Trigonal CaSn2Br6 from first principles

CaSn2Br6 was derived from CaPb2Br6 (R-3m; itself a constructed crystal) by replacing Pb by Sn.

Method
The geometry is from r2SCAN+rVV10 (our DFT code, 500 eV cutoff) under symmetry constraints. Single-point runs followed with the hybrid HSE06 (our DFT code) and the hybrid PBE0 (our DFT code). Values from rVV10 (our DFT code) follow a separate relaxation.

Computing times, on virtual CPUs of a shared AMD EPYC server
Method | k-points | One run
r2SCAN+rVV10 (our DFT code) | 6×6×6 | 48 s on 1 CPU
rVV10 (our DFT code) | 6×6×6 | 34 s on 1 CPU
r2SCAN (VASP) | 6×6×6 | not given
HSE06 (our DFT code) | 4×4×4 | 44 s on 2 CPUs
PBE0 (our DFT code) | 4×4×4 | 60 s on 2 CPUs
One run is the wall time to compute the 9-atom cell from scratch, at fixed geometry with those k-points, plus any analysis of its bands, orbitals and charges, which differs between methods.

The formation energy's elemental references include the Br2 molecule. PBE0 is a global hybrid on PBE. PBE0 typically makes a semiconductor's gap 0.5 eV too wide.

Structure
The crystal is trigonal, R-3m (No. 166, hexagonal axes), with a = 4.274 Å, c = 56.766 Å. Its sites are Ca 3a (0, 0, 0); Br 6c (0, 0, 0.0808), 6c (0, 0, 0.1930), 6c (0, 0, 0.3063); Sn 6c (0, 0, 0.4439). Ca has 6 Br at 2.90 Å; Sn has 6 Br at 2.99 Å.

Properties
Band gap (eV): r2SCAN+rVV10 gives 2.34, HSE06 gives 2.82, rVV10 gives 1.96, PBE0 gives 3.51
Formation energy (eV/atom): r2SCAN+rVV10 gives −1.494, rVV10 gives −1.485
Volume per atom (Å³): r2SCAN+rVV10 gives 33.25, rVV10 gives 33.59
Bulk modulus (GPa): rVV10 gives 19
Harmonic-mean electron mass (m_e): r2SCAN+rVV10 gives 0.436, rVV10 gives 0.398
Harmonic-mean hole mass (m_e): r2SCAN+rVV10 gives 1.95
Shear modulus (GPa): rVV10 gives 8

In r2SCAN+rVV10 the gap is indirect; the valence edge is mainly Br p and Sn s; the conduction edge is mainly Sn p. Local-orbital LDA in the program SIESTA disagrees on the volume per atom, giving 30.56 Å³.

Stability
At 0 K, r2SCAN+rVV10 finds no imaginary vibration at the zone centre.